Relaxed surfaces of Tl4BrCl3 (Im-3m)

Miller indices refer to the conventional cell with roughly a = 7.6 Å. A slab's termination, or an adsorbate's site, needn't be the most stable one. Unless it was free, the lattice is the bulk crystal's, which may come from another functional.

A (321) slab (5 Br, 15 Cl and 20 Tl atoms), relaxed in r2SCAN+rVV10 with the first 16 atoms held:
40
Lattice="6.6431 0 0 -2.2144 16.5709 0 0 0 23.6255" pbc="T T F"
Tl 1.107 0.592 10.275
Cl 4.429 0.592 10.275
Cl 0 8.877 10.275
Tl 3.322 8.877 10.275
Tl 1.107 5.918 11.3
Cl 4.429 5.918 11.3
Br 0 14.204 11.3
Tl 3.322 14.204 11.3
Cl 2.214 2.959 12.325
Tl 5.536 2.959 12.325
Tl 1.107 11.245 12.325
Cl 4.429 11.245 12.325
Cl 0 0 13.35
Tl 3.322 0 13.35
Tl -1.107 8.285 13.35
Br 2.214 8.285 13.35
Tl 6.012 1.031 7.141
Br 4.597 9.509 7.113
Cl 2.351 1.121 7.327
Tl 1.383 9.44 7.35
Cl 2.185 6.617 8.334
Tl 1.157 14.933 8.298
Cl 4.403 14.88 8.275
Tl 5.478 6.637 8.367
Br -0.144 3.501 9.093
Tl 3.137 3.505 9.198
Tl -1.376 11.835 9.177
Cl 2.117 11.777 9.248
Cl 0.092 5.384 14.403
Cl 2.298 13.642 14.366
Tl 3.58 5.354 14.456
Tl -0.839 13.585 14.52
Tl 1.167 2.269 15.256
Tl 3.422 10.613 15.295
Cl 0.054 10.563 15.367
Br 4.523 2.334 15.524
Cl 4.356 7.743 16.284
Tl 3.029 15.903 16.286
Cl -0.059 15.962 16.251
Tl 0.692 7.717 16.368

A (100) slab (3 Br, 9 Cl and 12 Tl atoms), relaxed in r2SCAN+rVV10 with the first 12 atoms held:
24
Lattice="7.6708 0 0 0 7.6708 0 0 0 25.9063" pbc="T T F"
Tl 1.918 1.918 11.035
Tl 5.753 1.918 11.035
Tl 1.918 5.753 11.035
Tl 5.753 5.753 11.035
Cl 0 0 12.953
Cl 3.835 0 12.953
Cl 0 3.835 12.953
Br 3.835 3.835 12.953
Tl 1.918 1.918 14.871
Tl 5.753 1.918 14.871
Tl 1.918 5.753 14.871
Tl 5.753 5.753 14.871
Tl 5.664 2.007 7.591
Tl 2.007 5.664 7.591
Br 0 0 8.973
Cl 3.835 0 9.109
Cl 0 3.835 9.109
Cl 3.835 3.835 9.156
Cl 3.835 0 16.798
Cl 0 3.835 16.798
Cl 3.835 3.835 16.75
Br 0 0 16.934
Tl 2.007 2.007 18.316
Tl 5.664 5.664 18.316

A (321) slab (5 Br, 15 Cl and 20 Tl atoms), relaxed in r2SCAN+rVV10 with the first 12 atoms held:
40
Lattice="6.6431 0 0 -2.2144 16.5709 0 0 0 24.6506" pbc="T T F"
Cl 2.214 6.51 11.3
Tl 5.536 6.51 11.3
Tl 1.107 14.795 11.3
Cl 4.429 14.795 11.3
Br 0 3.551 12.325
Tl 3.322 3.551 12.325
Tl -1.107 11.836 12.325
Cl 2.214 11.836 12.325
Tl 1.107 0.592 13.35
Cl 4.429 0.592 13.35
Cl 0 8.877 13.35
Tl 3.322 8.877 13.35
Tl 3.703 1.812 7.326
Cl 0.072 1.766 7.376
Br 2.206 15.399 8.123
Tl -1.074 15.488 8.305
Tl 3.501 6.918 8.365
Cl -0.039 7.04 8.355
Tl 0.89 4.148 9.113
Cl 4.373 4.101 9.26
Cl -0.027 12.481 9.428
Tl 3.248 12.506 9.402
Br 4.221 9.459 10.142
Cl 2.277 1.133 10.239
Tl 0.834 9.432 10.213
Tl 5.591 1.106 10.349
Tl 3.272 14.231 14.254
Cl 4.572 5.931 14.406
Br -0.039 14.225 14.408
Tl 1.453 5.882 14.472
Cl 2.288 2.893 15.294
Tl 5.508 2.908 15.316
Tl 1.365 11.263 15.497
Cl 4.526 11.27 15.458
Tl 5.426 8.337 16.199
Cl 4.36 16.526 16.294
Tl 1.134 16.506 16.391
Br 2.151 8.256 16.507
Cl 2.127 13.665 17.305
Tl -1.589 13.694 17.364

A (111) slab (5 Br, 15 Cl and 20 Tl atoms), relaxed in r2SCAN+rVV10 with the first 12 atoms held:
40
Lattice="10.8482 0 0 5.4241 9.3948 0 0 0 25.4719" pbc="T T F"
Tl 0 0 11.629
Tl 5.424 0 11.629
Tl 2.712 4.697 11.629
Tl 8.136 4.697 11.629
Cl 2.712 1.566 12.736
Cl 8.136 1.566 12.736
Cl 5.424 6.263 12.736
Br 10.848 6.263 12.736
Tl 5.424 3.132 13.843
Tl 10.848 3.132 13.843
Tl 8.136 7.829 13.843
Tl 13.56 7.829 13.843
Tl 8.24 7.809 7.597
Tl 13.456 7.809 7.597
Br 5.424 9.331 8.133
Cl 8.15 4.817 8.395
Cl 13.547 4.817 8.395
Cl 10.848 9.196 8.378
Tl 2.619 1.818 9.322
Tl 8.23 1.818 9.322
Tl 10.848 5.969 9.458
Tl 5.424 6.132 9.511
Br 5.424 3.084 10.53
Cl 8.105 7.868 10.534
Cl 13.591 7.868 10.534
Cl 10.848 3.073 10.592
Cl 5.424 0.005 14.93
Cl 8.138 4.753 14.91
Cl 13.559 4.753 14.91
Br 5.424 9.364 14.925
Tl 2.728 1.804 15.962
Tl 8.121 1.804 15.962
Tl 5.424 6.017 16.117
Tl 10.848 5.899 16.218
Cl 10.848 2.998 17.129
Cl 8.086 8.017 17.129
Cl 13.61 8.017 17.129
Br 5.424 3.015 17.353
Tl 10.848 9.233 17.854
Tl 5.424 9.378 17.977

A (211) slab (4 Br, 12 Cl and 16 Tl atoms), relaxed in r2SCAN+rVV10 with the first 16 atoms held:
32
Lattice="6.6431 0 0 0 10.8482 0 0 0 25.3606" pbc="T T F"
Tl 1.107 2.712 10.332
Cl 4.429 2.712 10.332
Tl 1.107 8.136 10.332
Cl 4.429 8.136 10.332
Br 2.214 0 11.897
Tl 5.536 0 11.897
Cl 2.214 5.424 11.897
Tl 5.536 5.424 11.897
Cl 0 2.712 13.463
Tl 3.322 2.712 13.463
Cl 0 8.136 13.463
Tl 3.322 8.136 13.463
Tl 1.107 0 15.029
Cl 4.429 0 15.029
Tl 1.107 5.424 15.029
Br 4.429 5.424 15.029
Tl 5.583 2.578 7.415
Cl 2.134 2.68 7.364
Cl 2.134 8.168 7.364
Tl 5.583 8.27 7.415
Tl 3.022 0 8.609
Br 6.39 5.424 8.583
Tl 3.026 5.424 8.728
Cl 6.556 0 8.829
Cl 2.359 2.718 16.605
Cl 2.359 8.13 16.605
Tl 5.827 2.732 16.665
Tl 5.827 8.117 16.665
Tl 3.259 0 17.913
Cl 0.09 5.424 18.03
Tl 3.06 5.424 18.056
Br 6.617 0 18.231

A (310) slab (5 Br, 15 Cl and 20 Tl atoms), relaxed in r2SCAN+rVV10 with the first 12 atoms held:
40
Lattice="7.6708 0 0 -3.8354 12.1287 0 0 0 26.5287" pbc="T T F"
Cl 0 1.213 12.051
Cl 3.835 1.213 12.051
Tl -1.918 7.277 12.051
Tl 1.918 7.277 12.051
Br 0 4.851 13.264
Cl 3.835 4.851 13.264
Tl -1.918 10.916 13.264
Tl 1.918 10.916 13.264
Tl 1.918 2.426 14.477
Tl 5.753 2.426 14.477
Cl 0 8.49 14.477
Cl 3.835 8.49 14.477
Cl -0.733 10.293 7.393
Tl 1.732 4.567 7.467
Tl 5.093 8.069 8.035
Br 3.847 2.465 8.302
Tl 1.394 8.708 8.535
Cl 0.035 2.508 8.603
Cl -0.375 6.4 9.295
Tl 2.082 0.018 9.497
Cl 3.394 5.986 9.64
Tl 5.838 0.321 9.721
Tl 5.682 3.939 10.487
Br 3.935 9.666 10.586
Tl 1.959 3.445 10.99
Cl 0.095 9.745 10.97
Tl 2.005 6.138 15.526
Br 3.835 -0.001 15.654
Cl -3.825 12.111 15.781
Tl 5.724 5.813 16.005
Cl 0.071 3.595 16.886
Tl -1.848 9.428 16.959
Cl 3.762 3.395 17.124
Tl 1.865 9.521 17.066
Cl 0.042 7.214 17.907
Tl 1.915 1.054 18
Tl 5.743 1.185 17.992
Br 3.818 7.199 18.254
Tl 1.743 5.071 19.036
Cl 0.047 11.152 19.063

A (110) slab (3 Br, 9 Cl and 12 Tl atoms), relaxed in r2SCAN+rVV10 with the first 8 atoms held:
24
Lattice="6.6431 0 0 -2.2144 6.2632 0 0 0 27.9602" pbc="T T F"
Br 0 0 12.624
Tl 3.322 0 12.624
Tl -1.107 3.132 12.624
Cl 2.214 3.132 12.624
Tl 1.107 1.566 15.336
Cl 4.429 1.566 15.336
Cl 0 4.697 15.336
Tl 3.322 4.697 15.336
Br 2.214 3.132 7.084
Tl 3.322 0 7.293
Tl -1.107 3.132 7.293
Cl 0 0 7.363
Cl 4.426 1.568 9.85
Cl 0.003 4.696 9.85
Tl 1.12 1.583 9.857
Tl 3.309 4.68 9.857
Cl 0 0 18.125
Tl 3.322 0 18.085
Tl -1.107 3.132 18.085
Br 2.214 3.132 18.141
Tl 1.077 1.523 20.729
Cl 4.489 1.523 20.657
Cl -0.06 4.74 20.657
Tl 3.352 4.741 20.729

A (411) slab (6 Br, 18 Cl and 24 Tl atoms), relaxed in r2SCAN+rVV10 with the first 20 atoms held:
48
Lattice="10.8482 0 0 -5.4241 11.5063 0 0 0 25.2482" pbc="T T F"
Cl 2.712 0 10.816
Cl 8.136 0 10.816
Tl 0 5.753 10.816
Tl 5.424 5.753 10.816
Cl 0 2.557 11.72
Br 5.424 2.557 11.72
Tl -2.712 8.31 11.72
Tl 2.712 8.31 11.72
Cl 2.712 5.114 12.624
Cl 8.136 5.114 12.624
Tl 0 10.867 12.624
Tl 5.424 10.867 12.624
Tl 2.712 1.918 13.528
Tl 8.136 1.918 13.528
Br 0 7.671 13.528
Cl 5.424 7.671 13.528
Tl 0 4.475 14.432
Tl 5.424 4.475 14.432
Cl -2.712 10.228 14.432
Cl 2.712 10.228 14.432
Tl -0.173 6.868 7.389
Cl 2.732 1.161 7.494
Br -0.083 3.93 7.887
Cl 5.503 3.86 8.296
Tl -2.67 9.735 8.307
Tl 2.62 9.657 8.393
Tl 5.346 0.974 8.912
Cl 2.487 6.694 8.931
Cl -2.588 6.487 9.145
Tl 0.161 0.932 9.156
Tl 2.744 3.572 9.491
Br 5.395 9.057 9.725
Tl 8.141 3.46 9.809
Cl -0.017 9.052 9.833
Cl 5.447 1.193 15.338
Tl 2.778 6.795 15.42
Br 0.006 1.155 15.592
Tl -2.767 6.685 15.724
Cl 2.585 3.767 16.121
Tl -0.141 9.302 16.234
Tl 5.56 9.273 16.201
Cl 8.28 3.588 16.317
Tl 2.871 0.552 16.938
Tl 7.938 0.64 16.858
Cl 0.062 6.345 17.089
Br 5.345 6.284 17.167
Cl -2.682 9.106 17.766
Tl 0.129 3.594 17.903
